Relaxed structures: R-3m RbHoO2(10-14) on Pnma BaSi2O5(100)

4 cells of RbHoO2(10-14) on 3 of BaSi2O5(100), with [20-2-1] along [010]; the film is strained by +0.8% and −0.3% in the plane and −0.1% along its normal. The learned potential PET-MAD placed the film on the substrate, for up to three pairs of terminations. DFT then relaxed up to 6 Å on each side of the interface, with the rest of the substrate held and the rest of the film rigid, and the same atoms of each slab alone.

The interface (18 Ba, 32 Ho, 154 O, 32 Rb and 36 Si atoms), relaxed in r2SCAN+rVV10:
272
Lattice="0 7.658 0 -13.742 0 0 0 0 53.76" pbc="T T F"
Ba -10.48 1.917 7.07
Ba -5.899 1.917 7.07
Ba -1.319 1.917 7.07
O -12.558 0.407 7.415
O -7.978 0.407 7.415
O -3.397 0.407 7.415
O -12.557 3.424 7.418
O -7.977 3.424 7.418
O -3.396 3.424 7.418
O -13.538 5.745 8.39
O -8.957 5.745 8.39
O -4.376 5.745 8.39
Si -13.089 4.213 8.673
Si -8.508 4.213 8.673
Si -3.928 4.213 8.673
Si -13.089 7.277 8.672
Si -8.508 7.277 8.672
Si -3.927 7.277 8.672
O -9.861 0.405 9.2
O -5.281 0.405 9.2
O -0.7 0.405 9.2
O -9.865 3.428 9.199
O -5.284 3.428 9.199
O -0.703 3.428 9.199
O -12.154 4.273 10.024
O -7.573 4.273 10.024
O -2.992 4.273 10.024
O -12.15 7.214 10.02
O -7.569 7.214 10.02
O -2.988 7.214 10.02
Si -10.821 0.359 10.523
Si -6.241 0.359 10.523
Si -1.66 0.359 10.523
Si -10.823 3.472 10.524
Si -6.242 3.472 10.524
Si -1.661 3.472 10.524
O -11.264 1.915 10.803
O -6.683 1.915 10.803
O -2.103 1.915 10.803
O -10.244 4.107 11.844
O -5.664 4.107 11.844
O -1.083 4.107 11.844
O -10.244 7.38 11.844
O -5.664 7.38 11.844
O -1.083 7.38 11.844
Ba -12.746 5.743 12.414
Ba -8.165 5.743 12.414
Ba -3.584 5.743 12.414
Ba -10.158 1.914 13.589
Ba -5.577 1.914 13.589
Ba -0.996 1.914 13.589
O -12.659 0.278 14.16
O -8.078 0.278 14.16
O -3.498 0.278 14.16
O -12.659 3.551 14.16
O -8.078 3.551 14.16
O -3.498 3.551 14.16
O -11.594 5.743 15.181
O -7.013 5.743 15.181
O -2.433 5.743 15.181
Si -12.073 4.201 15.475
Si -7.493 4.201 15.475
Si -2.912 4.201 15.475
Si -12.073 7.286 15.475
Si -7.493 7.286 15.475
Si -2.912 7.286 15.475
O -10.752 0.453 15.971
O -6.171 0.453 15.971
O -1.591 0.453 15.971
O -10.752 3.376 15.971
O -6.171 3.376 15.971
O -1.591 3.376 15.971
O -13.042 4.282 16.791
O -8.462 4.282 16.791
O -3.881 4.282 16.791
O -13.042 7.205 16.791
O -8.462 7.205 16.791
O -3.881 7.205 16.791
Si -9.783 0.372 17.288
Si -5.202 0.372 17.288
Si -0.622 0.372 17.288
Si -9.783 3.457 17.288
Si -5.202 3.457 17.288
Si -0.622 3.457 17.288
O -9.304 1.914 17.581
O -4.723 1.914 17.581
O -0.142 1.914 17.581
O -10.369 4.107 18.603
O -5.788 4.107 18.603
O -1.207 4.107 18.603
O -10.369 7.38 18.603
O -5.788 7.38 18.603
O -1.207 7.38 18.603
Ba -12.448 5.743 19.173
Ba -7.867 5.743 19.173
Ba -3.287 5.743 19.173
Ba -10.455 1.914 20.349
Ba -5.875 1.914 20.349
Ba -1.294 1.914 20.349
O -12.592 0.254 20.887
O -8.042 0.31 20.913
O -3.479 0.29 20.864
O -7.819 3.607 20.924
O -12.627 3.496 20.987
O -3.324 3.54 20.953
O -9 5.722 21.936
O -13.621 5.727 21.988
O -4.408 5.715 21.963
Si -8.416 4.218 22.249
Si -13.191 7.297 22.211
Si -8.622 7.293 22.217
Si -4.032 7.296 22.19
Si -13.065 4.213 22.325
Si -3.881 4.188 22.278
O -9.991 0.392 22.68
O -5.395 0.396 22.682
O -0.786 0.472 22.66
O -9.681 3.302 22.735
O -5.16 3.353 22.853
O -0.503 3.422 23.121
O -11.903 4.421 23.467
O -3.07 7.313 23.497
O -2.866 4.317 23.557
O -7.436 4.383 23.555
O -12.278 7.29 23.56
O -7.704 7.286 23.567
Si -10.929 0.427 24.022
Si -6.341 0.417 24.016
Si -1.713 0.406 24.011
Si -10.696 3.449 24.017
Si -6.193 3.457 24.122
O -11.374 1.981 24.205
O -6.828 1.957 24.238
Si -1.667 3.441 24.269
O -2.187 1.912 24.377
O -10.068 4.01 25.347
O -1.156 7.267 25.253
O -5.821 7.407 25.345
O -10.367 7.444 25.352
O -5.669 4.036 25.497
Ba -3.719 5.813 25.639
O -1.338 4.081 25.689
Ba -12.897 5.702 25.692
Ba -8.253 5.83 25.878
Rb -8.627 1.746 26.507
Rb -1.574 0.477 27.904
Rb -11.624 0.426 28.03
Rb -5.326 0.43 28.027
O -13.576 5.516 28.109
O -6.85 5.506 28.112
O -3.366 5.49 28.074
O -10.2 5.521 28.182
Ho -1.598 4.072 28.323
Ho -5.143 4.065 28.414
O -13.588 2.622 28.635
O -3.366 2.615 28.592
Ho -11.869 4.109 28.603
O -10.178 2.659 28.715
O -6.865 2.655 28.666
Ho -8.53 4.188 28.737
O -5.083 4.015 30.593
O -1.622 4.01 30.556
O -11.921 4.026 30.72
O -8.502 4.04 30.82
Rb -13.673 6.429 30.8
Rb -3.345 6.411 30.755
Rb -6.788 6.48 30.804
Ho -13.674 2.485 30.895
Ho -6.772 2.463 30.932
Ho -3.34 2.502 30.854
Rb -10.194 6.489 30.851
Ho -10.212 2.444 30.965
O -5.063 1.036 31.143
O -1.632 1.039 31.14
O -11.935 1.026 31.155
O -8.495 1.039 31.212
O -13.652 2.439 33.195
O -10.217 2.439 33.195
O -6.782 2.439 33.195
O -3.346 2.439 33.195
Ho -11.935 0.943 33.445
Ho -8.499 0.943 33.445
Ho -5.064 0.943 33.445
Ho -1.628 0.943 33.445
Rb -11.935 4.771 33.445
Rb -8.499 4.771 33.445
Rb -5.064 4.771 33.445
Rb -1.628 4.771 33.445
O -13.652 7.104 33.695
O -10.217 7.104 33.695
O -6.782 7.104 33.695
O -3.346 7.104 33.695
O -11.935 0.865 35.736
O -8.499 0.865 35.736
O -5.064 0.865 35.736
O -1.628 0.865 35.736
Rb -13.652 3.197 35.986
Rb -10.217 3.197 35.986
Rb -6.782 3.197 35.986
Rb -3.346 3.197 35.986
Ho -13.652 7.026 35.986
Ho -10.217 7.026 35.986
Ho -6.782 7.026 35.986
Ho -3.346 7.026 35.986
O -11.935 5.53 36.236
O -8.499 5.53 36.236
O -5.064 5.53 36.236
O -1.628 5.53 36.236
O -13.652 6.949 38.277
O -10.217 6.949 38.277
O -6.782 6.949 38.277
O -3.346 6.949 38.277
Rb -11.935 1.623 38.527
Rb -8.499 1.623 38.527
Rb -5.064 1.623 38.527
Rb -1.628 1.623 38.527
Ho -11.935 5.452 38.527
Ho -8.499 5.452 38.527
Ho -5.064 5.452 38.527
Ho -1.628 5.452 38.527
O -13.652 3.955 38.776
O -10.217 3.955 38.776
O -6.782 3.955 38.776
O -3.346 3.955 38.776
O -11.935 5.375 40.818
O -8.499 5.375 40.818
O -5.064 5.375 40.818
O -1.628 5.375 40.818
Rb -13.652 0.049 41.068
Rb -10.217 0.049 41.068
Rb -6.782 0.049 41.068
Rb -3.346 0.049 41.068
Ho -13.652 3.878 41.068
Ho -10.217 3.878 41.068
Ho -6.782 3.878 41.068
Ho -3.346 3.878 41.068
O -11.935 2.381 41.317
O -8.499 2.381 41.317
O -5.064 2.381 41.317
O -1.628 2.381 41.317
O -13.654 3.806 43.38
O -10.218 3.806 43.38
O -6.783 3.806 43.38
O -3.348 3.806 43.38
Rb -11.932 6.056 43.648
Rb -8.496 6.056 43.648
Rb -5.061 6.056 43.648
Rb -1.625 6.056 43.648
Ho -11.936 2.341 43.657
Ho -8.5 2.341 43.657
Ho -5.065 2.341 43.657
Ho -1.629 2.341 43.657
O -13.654 0.792 43.854
O -10.219 0.792 43.854
O -6.783 0.792 43.854
O -3.348 0.792 43.854
O -11.937 2.174 45.935
O -8.502 2.174 45.935
O -5.066 2.174 45.935
O -1.631 2.174 45.935
Ho -13.655 0.601 46.035
Ho -10.219 0.601 46.035
Ho -6.784 0.601 46.035
Ho -3.348 0.601 46.035
O -11.939 6.86 46.293
O -8.503 6.86 46.293
O -5.068 6.86 46.293
O -1.632 6.86 46.293
Rb -13.644 4.474 46.579
Rb -10.209 4.474 46.579
Rb -6.774 4.474 46.579
Rb -3.338 4.474 46.579

The strained slab of R-3m RbHoO2(10-14) alone (32 Ho, 64 O and 32 Rb atoms), relaxed in r2SCAN+rVV10:
128
Lattice="0 7.658 0 -13.742 0 0 0 0 32" pbc="T T F"
Rb -11.941 0.36 6.799
Rb -8.506 0.358 6.795
Rb -5.07 0.36 6.799
Rb -1.635 0.356 6.793
O -13.661 5.592 7.036
O -10.225 5.592 7.036
O -6.789 5.592 7.036
O -3.353 5.592 7.036
Ho -11.943 4.21 7.295
Ho -8.507 4.209 7.295
Ho -5.072 4.209 7.295
Ho -1.636 4.209 7.295
O -13.66 2.658 7.382
O -10.225 2.658 7.382
O -6.789 2.658 7.382
O -3.354 2.658 7.382
O -11.943 4.028 9.439
O -8.507 4.028 9.439
O -5.072 4.028 9.439
O -1.636 4.028 9.439
Ho -13.66 2.489 9.646
Ho -10.225 2.489 9.646
Ho -6.789 2.489 9.646
Ho -3.354 2.489 9.646
Rb -13.66 6.426 9.658
Rb -10.225 6.426 9.658
Rb -6.789 6.426 9.658
Rb -3.353 6.426 9.658
O -11.943 1.035 9.894
O -8.507 1.035 9.894
O -5.072 1.035 9.894
O -1.636 1.035 9.895
O -13.661 2.448 11.943
O -10.225 2.448 11.943
O -6.79 2.448 11.943
O -3.354 2.448 11.943
Ho -11.943 0.952 12.193
Ho -8.507 0.952 12.193
Ho -5.072 0.952 12.193
Ho -1.636 0.952 12.193
Rb -11.943 4.781 12.193
Rb -8.507 4.781 12.193
Rb -5.072 4.781 12.193
Rb -1.636 4.781 12.193
O -13.661 7.113 12.442
O -10.225 7.113 12.442
O -6.79 7.113 12.442
O -3.354 7.113 12.442
O -11.943 0.874 14.483
O -8.507 0.874 14.483
O -5.072 0.874 14.483
O -1.636 0.874 14.483
Rb -13.661 3.206 14.733
Rb -10.225 3.206 14.733
Rb -6.79 3.206 14.733
Rb -3.354 3.206 14.733
Ho -13.661 7.035 14.733
Ho -10.225 7.035 14.733
Ho -6.79 7.035 14.733
Ho -3.354 7.035 14.733
O -11.943 5.539 14.983
O -8.507 5.539 14.983
O -5.072 5.539 14.983
O -1.636 5.539 14.983
O -13.661 6.958 17.024
O -10.225 6.958 17.024
O -6.79 6.958 17.024
O -3.354 6.958 17.024
Rb -11.943 1.632 17.274
Rb -8.507 1.632 17.274
Rb -5.072 1.632 17.274
Rb -1.636 1.632 17.274
Ho -11.943 5.461 17.274
Ho -8.507 5.461 17.274
Ho -5.072 5.461 17.274
Ho -1.636 5.461 17.274
O -13.661 3.965 17.524
O -10.225 3.965 17.524
O -6.79 3.965 17.524
O -3.354 3.965 17.524
O -11.943 5.384 19.565
O -8.507 5.384 19.565
O -5.072 5.384 19.565
O -1.636 5.384 19.565
Rb -13.661 0.058 19.815
Rb -10.225 0.058 19.815
Rb -6.79 0.058 19.815
Rb -3.354 0.058 19.815
Ho -13.661 3.887 19.815
Ho -10.225 3.887 19.815
Ho -6.79 3.887 19.815
Ho -3.354 3.887 19.815
O -11.943 2.39 20.065
O -8.507 2.39 20.065
O -5.072 2.39 20.065
O -1.636 2.39 20.065
O -13.662 3.815 22.128
O -10.226 3.815 22.128
O -6.791 3.815 22.128
O -3.356 3.815 22.128
Ho -11.944 2.35 22.404
Ho -8.508 2.35 22.404
Ho -5.073 2.35 22.404
Ho -1.637 2.35 22.404
Rb -11.94 6.065 22.396
Rb -8.504 6.065 22.396
Rb -5.069 6.065 22.396
Rb -1.633 6.065 22.396
O -13.662 0.801 22.602
O -10.226 0.801 22.602
O -6.791 0.801 22.602
O -3.356 0.801 22.602
O -11.945 2.183 24.682
O -8.51 2.183 24.682
O -5.074 2.183 24.682
O -1.639 2.183 24.682
Ho -13.663 0.61 24.782
Ho -10.227 0.61 24.782
Ho -6.792 0.61 24.782
Ho -3.356 0.61 24.782
O -11.947 6.869 25.041
O -8.511 6.869 25.041
O -5.076 6.869 25.041
O -1.64 6.869 25.041
Rb -13.652 4.484 25.327
Rb -10.217 4.484 25.327
Rb -6.782 4.484 25.327
Rb -3.346 4.484 25.327
